Relaxed point defects in AuLuO2 (R-3m)

Each is one defect in a periodic cell, named by the atoms that it adds and removes. Nearby atoms may have rearranged, and its site needn't be the most stable one. Unless it was free, the lattice is the bulk crystal's, which may come from another functional.

Au in place of one O atom (Au17Lu16O31, charge -2, atomic moments summing to 0.8 μB), loosely relaxed in r2SCAN:
64
Lattice="6.8924 -3.9793 -6.0742 0 7.9586 -6.0742 6.8924 3.9793 6.0742" pbc="T T T"
Lu 3.557 5.907 -8.899
Lu 10.328 5.94 -8.927
Lu 6.874 6.083 -8.9
O 5.356 4.685 -8.568
O 6.813 2.01 -8.304
O 8.533 4.876 -8.081
Au 6.831 2.048 -6.244
Au 5.081 5.811 -6.232
Au 3.498 2.081 -6.059
Au 11.831 4.623 -6.108
Au 8.658 -0.96 -6.022
Au 5.174 -0.939 -6
Au 10.316 2.072 -6.046
Au 2.17 4.768 -5.991
Au 8.561 4.881 -6.022
Au 6.949 -3.041 -5.448
O 6.87 2.043 -4.193
O 11.845 4.657 -4.06
O 6.954 8.007 -4.053
O 10.19 7.968 -4.098
O 8.701 -0.99 -3.972
O 5.122 -0.925 -3.964
O 3.432 2.101 -4.023
O 10.394 2.054 -4.009
O 8.655 4.897 -3.977
O 3.357 8.058 -4.047
O 1.946 4.832 -3.93
O 5.099 4.803 -3.815
Lu 11.947 6.837 -3.405
Lu 5.145 6.899 -3.372
Lu 8.621 1.039 -3.224
Lu 5.146 1.05 -3.116
Lu 1.738 6.917 -3.114
Lu 6.858 3.966 -3.02
Lu 8.588 6.937 -3.03
Lu 6.931 9.932 -2.881
Lu 10.322 3.913 -2.719
Lu 3.493 3.96 -2.679
O 3.419 0.105 -2.066
O 6.937 0.177 -2.079
O 6.844 6.001 -2.086
O 10.311 0.068 -2.041
O 1.612 2.932 -1.978
O 8.54 2.877 -1.96
O 12.162 2.953 -1.955
O 10.39 6.014 -2.039
O 3.413 6.097 -2.011
O 5.161 8.786 -2.048
O 5.267 2.865 -1.886
O 8.68 8.863 -1.945
Au 6.858 5.974 -0.07
Au 10.247 0.041 -0.031
Au 6.954 0.098 -0.027
Au 3.332 0.151 -0.025
Au 5.2 2.873 0.13
Au 8.618 2.857 0.076
Au 6.938 10.347 0.504
O 6.866 5.95 1.953
O 5.148 2.896 2.149
O 8.69 2.868 2.103
Lu 6.906 7.943 2.889
Lu 8.591 4.934 2.981
Lu 5.222 4.934 3.082
O 6.923 3.985 3.991

Au in place of one Lu atom (Au17Lu15O32, charge -2), loosely relaxed in r2SCAN:
64
Lattice="6.8924 -3.9793 -6.0742 0 7.9586 -6.0742 6.8924 3.9793 6.0742" pbc="T T T"
O 6.892 3.975 -10.14
O 6.89 2.01 -8.157
O 5.191 4.958 -8.17
O 8.588 4.959 -8.172
Au 5.082 5.017 -6.153
Au 8.712 5.028 -6.158
Au 5.166 -0.982 -6.076
Au 8.613 -0.986 -6.082
Au 6.886 1.911 -6.136
Au 3.448 7.953 -6.081
O 4.93 5.098 -4.172
O 8.883 5.12 -4.18
O 5.148 -0.996 -4.051
O 8.633 -0.997 -4.056
O 6.885 1.769 -4.146
O 3.428 1.977 -4.06
O 10.36 1.979 -4.061
O 1.705 4.957 -4.052
O 12.079 4.959 -4.055
O 3.449 7.974 -4.056
O 6.891 7.979 -4.06
O 10.335 7.975 -4.056
Lu 6.89 -1.976 -3.087
Lu 8.596 1.03 -3.054
Lu 5.185 6.922 -3.06
Lu 8.598 6.926 -3.054
Lu 1.735 6.951 -3.082
Lu 12.048 6.952 -3.084
Lu 1.735 0.999 -3.005
Lu 5.185 1.027 -3.036
Lu 12.047 1.001 -2.992
Lu 3.482 3.977 -3.042
Lu 10.305 3.978 -3.043
Lu 3.444 9.944 -3.04
Lu 6.891 9.927 -2.984
Au 6.897 3.984 -2.945
O 3.446 -0.025 -2.031
O 6.896 -0.019 -2.029
O 10.325 -0.022 -2.033
O 1.703 2.993 -2.033
O 12.077 2.998 -2.026
O 3.431 5.977 -2.026
O 10.353 5.977 -2.026
O 5.145 8.942 -2.032
O 8.636 8.946 -2.029
O 4.885 2.822 -1.894
O 8.872 2.833 -1.911
O 6.89 6.217 -1.93
Au 6.893 0.002 -0.007
Au 10.333 -0.002 -0.008
Au 3.445 5.969 -0.006
Au 10.333 5.968 -0.005
Au 5.167 8.936 -0.006
Au 8.615 8.938 -0.003
Au 5.064 2.92 0.082
Au 8.707 2.922 0.071
Au 6.888 6.056 0.059
O 5.195 2.993 2.094
O 8.586 2.99 2.085
O 6.888 5.94 2.076
Lu 10.336 1.985 3.031
Lu 6.89 7.955 3.033
O 6.893 3.979 4.061
Au 6.892 3.978 6.072

Au in place of one Lu atom (Au17Lu15O32, charge -1, atomic moments summing to 1 μB), relaxed in r2SCAN:
64
Lattice="6.8924 -3.9793 -6.0742 0 7.9586 -6.0742 6.8924 3.9793 6.0742" pbc="T T T"
O 6.883 3.959 -10.132
Lu 5.175 2.984 -9.086
O 8.578 4.965 -8.21
O 6.914 1.99 -8.084
O 5.196 4.996 -8.115
Au 8.773 5.072 -6.211
Au 8.593 -0.988 -6.086
Au 3.448 1.989 -6.076
Au 6.88 2.035 -6.053
Au 1.736 4.951 -6.07
Au 5.179 4.954 -6.086
Au 3.432 7.932 -6.079
O 9.016 5.195 -4.255
O 5.139 -0.977 -4.054
O 8.629 -0.95 -4.058
O 3.441 1.979 -4.062
O 5.114 4.942 -4.071
O 3.471 7.941 -4.05
O 6.849 2.016 -4.028
O 10.335 1.987 -4.048
O 1.716 4.955 -4.044
O 12.109 4.995 -4.045
O 6.893 7.967 -4.042
O 10.38 7.985 -4.048
Lu 6.885 -1.973 -3.118
Lu 10.328 4.006 -3.081
Lu 1.731 6.945 -3.067
Lu 5.188 6.916 -3.062
Lu 8.637 6.934 -3.091
Lu 5.148 1.017 -2.98
Lu 8.593 1.036 -3.03
Lu 12.051 1.008 -3.007
Lu 3.453 3.946 -2.996
Au 6.889 3.975 -3.045
Lu 6.897 9.927 -2.955
O 6.927 5.932 -2.056
O 3.398 -0.029 -2.034
O 6.894 -0.013 -2.034
O 10.306 0.012 -2.032
O 1.674 2.952 -2.039
O 8.663 3.008 -2.014
O 12.065 2.999 -2.032
O 3.451 5.967 -2.032
O 10.348 5.975 -2.017
O 5.151 8.899 -2.025
O 8.644 8.93 -2.022
O 4.767 2.759 -1.822
Au 6.892 -0.001 -0.001
Au 10.343 0.024 -0.003
Au 8.601 2.995 0.002
Au 12.047 3.005 -0.006
Au 6.898 5.923 -0.03
Au 3.447 5.967 -0.003
Au 5.188 8.939 0.002
Au 5.011 2.883 0.134
O 8.583 2.951 2.03
O 6.863 5.963 2
O 5.206 2.989 2.133
Lu 3.445 1.987 3.033
Lu 10.336 1.988 3.034
Lu 8.606 4.967 2.99
Lu 6.891 7.954 3.035
O 6.903 3.997 4.053
Au 6.893 3.979 6.071

Au in place of one Lu atom (Au17Lu15O32, charge -3, atomic moments summing to 0.7 μB), loosely relaxed in r2SCAN:
64
Lattice="6.8924 -3.9793 -6.0742 0 7.9586 -6.0742 6.8924 3.9793 6.0742" pbc="T T T"
Au 6.892 3.976 -12.094
O 6.895 3.969 -10.08
Lu 5.152 2.972 -9.078
Lu 8.63 2.972 -9.057
Lu 6.891 5.98 -9.082
O 6.886 1.948 -8.158
O 5.13 4.991 -8.172
O 8.652 4.997 -8.166
Au 5.231 -0.964 -6.142
Au 8.55 -0.965 -6.148
Au 6.89 1.926 -6.126
Au 1.787 5.014 -6.134
Au 5.115 5.006 -6.139
Au 8.665 5.007 -6.132
Au 11.986 5.008 -6.139
Au 3.427 7.875 -6.146
Au 10.344 7.871 -6.148
O 5.227 -1.006 -4.111
O 8.551 -1.007 -4.118
O 6.893 1.826 -4.138
O 3.382 1.942 -4.115
O 10.403 1.944 -4.116
O 1.741 5.03 -4.101
O 8.742 5.049 -4.141
O 12.038 5.023 -4.107
O 5.037 5.052 -4.148
O 3.399 7.901 -4.114
O 10.372 7.903 -4.115
O 6.892 8.041 -4.114
Lu 5.194 1.033 -3.117
Lu 8.591 1.029 -3.123
Lu 3.501 3.972 -3.13
Lu 10.282 3.973 -3.124
Lu 5.189 6.922 -3.134
Lu 8.59 6.918 -3.123
Lu 1.742 0.998 -2.934
Lu 12.036 1.001 -2.926
Lu 6.89 9.904 -2.889
O 3.471 -0.106 -2.099
O 10.31 -0.113 -2.101
O 6.893 0.013 -2.06
O 1.659 3.05 -2.099
O 12.125 3.053 -2.093
O 3.472 5.948 -2.063
O 10.318 5.952 -2.062
O 5.046 8.974 -2.093
O 8.73 8.972 -2.087
O 9.196 2.638 -1.874
O 4.608 2.657 -1.878
O 6.885 6.696 -1.866
Au 6.911 4.035 -1.352
Au 6.89 0.044 -0.047
Au 3.481 5.937 -0.049
Au 10.307 5.939 -0.049
Au 4.886 2.797 0.098
Au 8.899 2.788 0.1
Au 6.885 6.37 0.108
O 5.257 3.015 2.079
O 8.523 3.011 2.08
O 6.888 5.886 2.08
Lu 3.443 1.984 2.813
Lu 10.335 1.983 2.824
Lu 6.89 7.96 2.85
O 6.89 3.979 4.113

Lu in place of one Au atom (Au31Lu33O64, charge +2), relaxed in r2SCAN:
128
Lattice="-13.7848 0 0 -6.8924 -11.938 0 -6.8924 -3.9793 12.1484" pbc="T T T"
Lu -20.216 -11.388 0.009
Au -8.499 -9.092 0.043
Au -15.525 -8.965 0.019
Au -12.056 -8.961 0.023
Au -17.251 -6.003 0.006
Au -13.788 -5.973 0.023
Au -10.329 -5.977 0.02
Au -12.098 -2.886 0.045
O -17.306 -11.951 1.996
O -20.631 -11.887 1.992
O -13.794 -11.93 2.015
O -10.34 -11.926 1.994
O -19.017 -8.997 2.023
O -15.516 -8.96 2.041
O -12.062 -8.962 2.045
O -17.235 -5.983 2.027
O -13.789 -5.973 2.048
O -10.343 -5.978 2.038
O -6.899 -5.983 2.013
O -15.5 -3.002 2.014
O -8.632 -2.993 2.011
O -5.17 -2.992 2.016
O -8.541 -9.018 2.059
O -12.079 -2.932 2.063
Lu -17.227 -9.948 3.04
Lu -8.616 -6.964 3.03
Lu -5.176 -6.959 3.027
Lu -10.341 -3.984 3.039
Lu -6.9 -3.984 3.017
Lu -3.45 -3.981 3.037
Lu -8.62 -1.001 2.997
Lu -5.172 -1.001 3.018
Lu -1.726 -1 2.966
Lu -13.788 -9.956 3.063
Lu -10.348 -9.959 3.051
Lu -15.513 -6.966 3.064
Lu -12.067 -6.972 3.062
Lu -13.794 -3.99 3.062
Lu -18.958 -12.949 3.202
Lu -20.686 -9.943 3.302
O -15.532 -10.968 4.04
O -17.258 -7.973 4.045
O -10.32 -7.974 4.041
O -12.061 -4.97 4.05
O -8.616 -4.981 4.042
O -5.179 -4.979 4.028
O -6.907 -1.987 4.009
O -3.429 -1.975 4.005
O -12.061 -10.963 4.051
O -8.649 -11.001 4.069
O -18.91 -10.938 4.11
O -13.792 -7.968 4.056
O -6.89 -7.913 4.09
O -15.523 -4.974 4.061
O -13.838 -1.982 4.057
O -10.31 -1.994 4.064
Au -13.808 -13.911 6.03
Au -10.31 -13.907 6.027
Au -5.179 -5.006 6.049
Au -20.704 -13.919 6.089
Au -17.214 -13.919 6.093
Au -22.409 -10.982 6.098
Au -15.522 -10.971 6.078
Au -12.059 -10.965 6.083
Au -18.922 -10.942 6.14
Au -17.251 -7.967 6.081
Au -13.794 -7.969 6.081
Au -10.324 -7.977 6.072
Au -20.664 -7.935 6.12
Au -15.528 -4.969 6.09
Au -12.061 -4.968 6.077
Au -8.6 -4.983 6.072
O -24.072 -13.898 8.059
O -20.677 -13.926 8.118
O -17.226 -13.912 8.12
O -13.817 -13.899 8.058
O -22.391 -10.953 8.124
O -15.514 -10.974 8.115
O -12.053 -10.969 8.116
O -20.66 -7.951 8.144
O -17.249 -7.959 8.115
O -13.785 -7.965 8.105
O -10.329 -7.974 8.101
O -18.964 -5.032 8.078
O -15.528 -4.963 8.122
O -12.061 -4.97 8.105
O -8.588 -4.991 8.106
O -18.934 -10.946 8.161
Lu -5.154 -2.984 8.826
Lu -8.619 -2.997 9.047
Lu -22.392 -14.918 9.127
Lu -24.108 -11.938 9.129
Lu -20.67 -11.943 9.145
Lu -13.782 -11.934 9.108
Lu -22.395 -8.96 9.121
Lu -15.508 -8.96 9.093
Lu -12.059 -8.957 9.101
Lu -20.676 -5.976 9.145
Lu -17.23 -5.98 9.121
Lu -13.785 -5.974 9.101
Lu -10.342 -5.982 9.091
Lu -12.059 -2.989 9.117
Lu -17.223 -11.946 9.171
Lu -18.949 -8.955 9.163
O -18.948 -12.951 10.15
O -12.061 -13.013 10.118
O -22.404 -12.943 10.147
O -20.68 -9.951 10.148
O -13.785 -9.96 10.119
O -10.342 -9.958 10.133
O -17.21 -9.947 10.15
O -15.51 -6.969 10.118
O -12.059 -6.967 10.114
O -8.619 -6.96 10.13
O -13.788 -3.984 10.126
O -10.308 -3.983 10.11
O -17.316 -3.937 10.106
O -15.465 -12.989 10.174
O -18.954 -6.939 10.175
O -6.841 -3.93 10.172
Au -17.186 -15.907 12.126
Au -12.043 -12.879 12.144
Au -13.785 -9.966 12.14
Au -22.389 -6.964 12.147
Au -15.519 -6.968 12.139
Au -12.058 -6.969 12.139
Au -17.339 -3.972 12.124
Au -13.807 -3.98 12.145
